Computed properties of Cs2WOBr5 (I4mm)

This crystal was derived from Cs2MoOBr5 (I4mm; itself a constructed crystal) by replacing Mo by W.

r2SCAN: meta-GGA DFT (VASP), gave the structure
PBEsol: plane-wave DFT (VASP), relaxed for itself
CHGNet 0.3.0: machine-learned potential, relaxed for itself

Computing times, on virtual CPUs of a shared Intel Xeon server
Method | k-points | One run
r2SCAN (VASP) | 5×5×5 | not given
r2SCAN (GPAW) | 5×5×5 | 15 min on 8 CPUs
PBEsol (VASP) | 5×5×5 | not given
r2SCAN+rVV10 (VASP) | 5×5×5 | not given
CHGNet 0.3.0 | n/a | under 1 s on 1 CPU
One run is the wall time to compute the 9-atom cell from scratch, at fixed geometry with those k-points, plus any analysis of its bands, orbitals and charges, which differs between methods.

The formation energy's elemental references include the Br2 molecule. The density of states is a broadened average over interpolated bands, and can be 20% or more from the value at the Fermi level itself. A review of the runs doubts the band gap, density of states, formation energy and volume per atom from r2SCAN (VASP), PBEsol (VASP) and r2SCAN+rVV10 (VASP), as a missing or small moment may come from starting with too little spin, or none.

The crystal is tetragonal (I4mm). Its primitive cell in POSCAR format:
Cs2WOBr5
1.0
-3.7478 3.7478 5.4814
3.7478 -3.7478 5.4814
3.7478 3.7478 -5.4814
O Br W Cs
1 5 1 2
Direct
0.9262 0.9262 0
0.5192 0.5192 0
0.9896 0.5102 0
0.9896 0.9896 0.4794
0.5102 0.9896 0
0.5102 0.5102 0.5206
0.7702 0.7702 0
0.4989 0.9989 0.5
0.9989 0.4989 0.5

Method | Formation energy (eV/atom) | Volume per atom (Å³) | Density of states at E_F (states/eV per atom)
r2SCAN | −1.622 | 34.22 | 0.47
PBEsol | −1.471 | 32.46 | 0.42
CHGNet 0.3.0 | n/a | 37.48 | n/a

It has no band gap in r2SCAN, and the states at the Fermi level are mainly W d. The hybrid HSE06 in the program VASP has no result, as it failed a test of convergence.

At 0 K, CHGNet 0.3.0 finds a vibration that is very soft or unstable.